Relaxed structures from a DFT study of one V atom on free-standing monolayer h-BN with a single B vacancy whose 3 rim atoms are replaced by O

They can include metastable forms and reference structures, such as a clean host or a free molecule. Learned potentials proposed many of the starting structures, and made any amorphous part.

A slab (B35N33O3V, net moment 3 μB), relaxed in r2SCAN+rVV10:
72
Lattice="14.9964 0 0 -7.4982 12.9873 0 0 0 14" pbc="T T F"
B 5.003 0.04 6.137
B 7.497 0.041 6.134
B 9.991 0.04 6.137
N 2.464 1.463 6.135
N 4.988 1.481 6.128
N 7.497 1.484 6.128
N 10.006 1.481 6.128
N 12.529 1.463 6.133
B 3.729 2.193 6.128
B 6.243 2.204 6.127
B 8.751 2.204 6.126
B 11.265 2.193 6.126
N 3.742 3.64 6.121
N 6.246 3.647 6.118
N 8.748 3.647 6.118
N 11.252 3.64 6.12
N -1.251 3.656 6.134
N 1.249 3.655 6.136
B -2.505 4.372 6.122
B -0.001 4.379 6.136
B 2.502 4.372 6.124
B 4.995 4.365 6.118
B 7.497 4.369 6.116
B 9.999 4.365 6.118
N -2.502 5.813 6.114
N -0.001 5.815 6.122
N 2.499 5.813 6.115
N 4.999 5.812 6.111
N 7.497 5.814 6.108
N 9.995 5.812 6.111
B -3.752 6.533 6.113
B -1.252 6.535 6.121
B 1.25 6.535 6.121
B 3.75 6.533 6.113
B 6.249 6.538 6.109
B 8.745 6.538 6.109
N -3.75 7.975 6.113
N -1.251 7.976 6.121
N 1.248 7.976 6.121
N 3.748 7.975 6.112
N 6.251 7.986 6.104
N 8.743 7.986 6.104
B -4.998 8.694 6.112
B -2.5 8.696 6.122
B -0.001 8.698 6.126
B 2.497 8.696 6.122
B 4.996 8.694 6.112
B 7.497 8.721 6.104
N -4.992 10.137 6.118
N -2.496 10.138 6.128
N -0.001 10.14 6.13
N 2.494 10.138 6.127
N 4.99 10.137 6.117
N 7.497 10.183 6.104
B -6.224 10.871 6.132
B -3.741 10.858 6.132
B -1.249 10.863 6.133
B 1.246 10.863 6.133
B 3.738 10.858 6.132
B 6.221 10.871 6.131
N -3.741 12.301 6.139
N -1.249 12.306 6.133
N 1.247 12.306 6.134
N 3.739 12.301 6.139
B 2.506 0.013 6.162
B 12.488 0.013 6.161
O -0.001 1.579 6.248
B -1.239 2.225 6.186
B 1.236 2.225 6.188
O -6.166 12.258 6.155
O 6.164 12.258 6.152
V -0.006 0.137 7.896

A slab (B35N33O3V, net moment 3 μB), relaxed in r2SCAN+rVV10:
72
Lattice="14.9964 0 0 -7.4982 12.9873 0 0 0 14" pbc="T T F"
B 5.002 0.002 6.129
B 7.496 0.002 6.114
B 9.991 0.001 6.111
N 2.464 1.423 6.146
N 4.987 1.442 6.127
N 7.496 1.444 6.111
N 10.006 1.442 6.101
N 12.531 1.423 6.099
O -0.002 1.539 6.147
B -1.232 2.183 6.128
B 3.728 2.154 6.136
B 6.242 2.165 6.121
B 8.75 2.165 6.107
B 11.265 2.153 6.099
N -1.252 3.617 6.116
N 1.248 3.618 6.146
N 3.741 3.6 6.136
N 6.245 3.607 6.122
N 8.747 3.607 6.107
N 11.252 3.6 6.1
B -0.002 4.34 6.134
B 2.5 4.333 6.145
B 4.994 4.326 6.133
B 7.496 4.33 6.119
B 9.998 4.326 6.107
B 12.492 4.333 6.11
N -2.503 5.774 6.112
N -0.002 5.778 6.129
N 2.498 5.774 6.14
N 4.997 5.772 6.136
N 7.496 5.774 6.125
N 9.995 5.772 6.112
B -1.253 6.496 6.122
B 1.249 6.496 6.136
B 3.748 6.493 6.141
B 6.248 6.498 6.136
B 8.744 6.498 6.124
B 11.244 6.493 6.115
N -3.751 7.936 6.119
N -1.252 7.938 6.122
N 1.247 7.938 6.132
N 3.746 7.936 6.141
N 6.25 7.946 6.141
N 8.742 7.946 6.132
B -2.501 8.657 6.125
B -0.003 8.659 6.127
B 2.496 8.657 6.137
B 4.994 8.654 6.148
B 7.496 8.681 6.142
B 9.996 8.654 6.132
N -4.994 10.098 6.148
N -2.499 10.1 6.129
N -0.003 10.102 6.122
N 2.493 10.099 6.129
N 4.988 10.096 6.15
B -3.743 10.818 6.147
B -1.25 10.824 6.124
B 1.245 10.823 6.122
B 3.738 10.817 6.136
N -3.744 12.262 6.146
N -1.251 12.267 6.117
N 1.246 12.267 6.112
N 3.739 12.262 6.118
B 4.991 12.961 6.132
B 1.228 2.185 6.169
N 7.496 10.141 6.154
B -6.227 10.823 6.206
B 6.219 10.83 6.176
O 6.163 12.218 6.16
B -4.989 12.967 6.202
O -6.167 12.218 6.279
V -7.438 12.968 7.901

A slab (B35N33O3V, net moment 1 μB), relaxed in r2SCAN+rVV10:
72
Lattice="14.9964 0 0 -7.4982 12.9873 0 0 0 14" pbc="T T F"
O -6.466 11.262 5.772
V -6.983 12.809 6.662
B 8.713 10.61 6.948
N -4.999 10.074 7.439
N 7.468 10.084 7.62
B -3.797 10.846 7.636
O 6.184 12.206 7.6
B 2.428 0.057 7.707
B -5.001 8.668 7.717
B 6.233 10.782 7.723
N 12.561 1.431 7.815
O 0.039 1.591 7.8
N 8.741 7.94 7.825
N -2.53 10.131 7.814
N -3.805 12.304 7.753
B 5.01 12.968 7.77
B 4.954 0.018 7.919
B 9.997 0.014 7.925
N 10.02 1.454 7.924
B -1.212 2.212 7.873
B 11.279 2.164 7.899
N -3.754 7.949 7.877
B -2.517 8.689 7.885
B 7.487 8.663 7.855
B -1.281 10.848 7.906
N -1.275 12.292 7.926
N 3.758 12.276 7.883
B 7.48 0.018 7.966
N 2.487 1.492 8.042
N 7.499 1.46 8.007
B 1.272 2.245 8.02
B 8.755 2.176 7.985
N -1.24 3.636 8.007
N 8.756 3.616 8.013
N 11.265 3.608 7.952
B 10.005 4.337 7.979
B -2.498 4.353 7.992
N -2.5 5.791 8.009
N 10.001 5.778 7.962
B -3.753 6.513 7.953
B -1.258 6.529 8.045
B 8.748 6.507 7.956
N -1.262 7.968 7.996
B -0.014 8.689 8.031
N -0.019 10.13 7.983
N 2.491 10.124 8.034
N 4.991 10.107 7.96
B 1.235 10.844 7.993
B 3.743 10.829 7.962
N 1.245 12.287 7.96
N 4.986 1.463 8.054
B 3.745 2.196 8.127
B 6.242 2.178 8.071
N 6.251 3.622 8.134
B 7.502 4.341 8.077
B 0.002 4.377 8.104
N -0.005 5.81 8.125
N 7.501 5.783 8.066
B 6.253 6.508 8.119
N 6.246 7.948 8.061
N 1.241 7.969 8.118
B 2.493 8.682 8.107
B 4.998 8.664 8.066
N 3.751 3.639 8.219
N 1.252 3.662 8.164
B 2.511 4.372 8.22
B 5.005 4.352 8.194
N 2.498 5.809 8.228
N 5.001 5.794 8.203
B 1.247 6.53 8.165
B 3.753 6.52 8.205
N 3.745 7.961 8.154
